Relaxed crystal structures

NdBN3H3 (P63/m), relaxed in r2SCAN+rVV10:
{"group": "P6_3/m", "cell": {"a": 5.309, "c": 6.974}, "sites": [["Nd", "2b", 0, 0, 0], ["B", "2c", "1/3", "2/3", 0.25], ["N", "6h", 0.0765, 0.3772, 0.25], ["H", "6h", 0.5029, 0.1035, 0.25]]}

Nd(NO3)(OH)2 (P-1), relaxed in r2SCAN+rVV10:
{"group": "P-1", "cell": {"a": 6.456, "b": 3.794, "c": 7.828, "alpha": 85.63, "beta": 97.71, "gamma": 88.62}, "sites": [["Nd", "2i", 0.766, 0.2369, 0.093], ["O", "2i", 0.0218, 0.7317, 0.1421], ["O", "2i", 0.3808, 0.2345, 0.079], ["H", "2i", 0.1022, 0.6782, 0.2554], ["H", "2i", 0.3459, 0.2165, 0.1953], ["O", "2i", 0.6358, 0.7076, 0.2884], ["O", "2i", 0.8487, 0.2922, 0.4181], ["N", "2i", 0.7291, 0.5531, 0.4298], ["O", "2i", 0.7001, 0.6531, 0.5695]]}

NdNOF4 (P21/m), relaxed in r2SCAN+rVV10:
{"group": "P2_1/m", "cell": {"a": 6.095, "b": 3.824, "c": 7.983, "beta": 86.82}, "sites": [["Nd", "2e", 0.7406, 0.25, 0.1102], ["F", "2e", 0.9975, 0.75, 0.1187], ["F", "2e", 0.3598, 0.25, 0.0659], ["F", "2e", 0.5895, 0.75, 0.262], ["F", "2e", 0.8542, 0.25, 0.3844], ["N", "2e", 0.1913, 0.25, 0.5078], ["O", "2e", 0.3158, 0.25, 0.4043]]}

NdNOF4 (P21/m), relaxed in r2SCANh:
{"group": "P2_1/m", "cell": {"a": 6.171, "b": 3.816, "c": 8.043, "beta": 86.17}, "sites": [["Nd", "2e", 0.7389, 0.25, 0.109], ["F", "2e", 0.9939, 0.75, 0.1158], ["F", "2e", 0.3615, 0.25, 0.0657], ["F", "2e", 0.5901, 0.75, 0.2608], ["F", "2e", 0.8519, 0.25, 0.3812], ["N", "2e", 0.1851, 0.25, 0.5069], ["O", "2e", 0.3108, 0.25, 0.4074]]}
